Relaxed surfaces of AcRhAsO (P4/nmm)

Miller indices refer to the conventional cell with roughly a = 4.2 Å, c = 8.6 Å. A slab's termination, or an adsorbate's site, needn't be the most stable one. Unless it was free, the lattice is the bulk crystal's, which may come from another functional.

A (102) slab (6 Ac, 6 As, 6 O and 6 Rh atoms), relaxed in RPBE:
24
Lattice="4.2596 0 0 0 12.3536 0 0 0 23.5118" pbc="T T F"
O 1.065 3.997 7.961
Rh 1.065 10.098 8.392
As 1.065 7.733 8.63
Ac 1.065 1.63 8.657
Ac 3.195 4.904 8.726
As 3.195 11.11 8.701
O 3.195 2.552 9.422
Rh 3.195 8.583 9.57
O 1.065 1.082 10.989
Rh 1.065 7.198 11.056
Ac 1.065 10.991 11.533
As 1.065 4.799 11.557
Ac 3.195 1.966 11.979
As 3.195 8.158 11.955
Rh 3.195 5.759 12.456
O 3.195 11.875 12.523
Rh 1.065 4.374 13.942
O 1.065 10.405 14.09
As 1.065 1.848 14.811
Ac 1.065 8.054 14.786
As 3.195 5.224 14.881
Ac 3.195 11.327 14.855
Rh 3.195 2.859 15.12
O 3.195 8.96 15.551

A (102) slab with H added as an adsorbate (12 Ac, 12 As, 1 H, 12 O and 12 Rh atoms), relaxed in RPBE with the first 28 atoms held:
49
Lattice="8.5193 0 0 0 12.3536 0 0 0 23.5118" pbc="T T F"
O 1.065 3.997 6.711
O 5.325 3.997 6.711
Rh 1.065 10.098 7.142
Rh 5.325 10.098 7.142
Ac 1.065 1.63 7.407
Ac 5.325 1.63 7.407
As 1.065 7.733 7.38
As 5.325 7.733 7.38
Ac 3.195 4.904 7.476
Ac 7.454 4.904 7.476
As 3.195 11.11 7.451
As 7.454 11.11 7.451
O 3.195 2.552 8.172
O 7.454 2.552 8.172
Rh 3.195 8.583 8.32
Rh 7.454 8.583 8.32
O 1.065 1.082 9.739
O 5.325 1.082 9.739
Rh 1.065 7.198 9.806
Rh 5.325 7.198 9.806
As 1.065 4.799 10.307
As 5.325 4.799 10.307
Ac 1.065 10.991 10.283
Ac 5.325 10.991 10.283
Ac 3.195 1.966 10.729
Ac 7.454 1.966 10.729
As 3.195 8.158 10.705
As 7.454 8.158 10.705
Rh 7.454 5.746 11.212
Rh 3.195 5.759 11.239
O 3.195 11.89 11.288
O 7.454 11.891 11.293
Rh 1.094 4.345 12.716
Rh 5.295 4.346 12.716
O 1.069 10.432 12.853
O 5.321 10.432 12.853
As 1.056 1.9 13.485
As 5.333 1.901 13.483
Ac 1.071 8.064 13.518
Ac 5.319 8.064 13.519
As 7.455 5.242 13.623
Ac 3.195 11.348 13.623
Ac 7.454 11.324 13.619
As 3.195 5.241 13.681
Rh 7.454 2.879 13.892
Rh 3.195 2.818 14.067
O 3.195 8.981 14.294
O 7.454 8.963 14.293
H 3.201 1.767 15.302
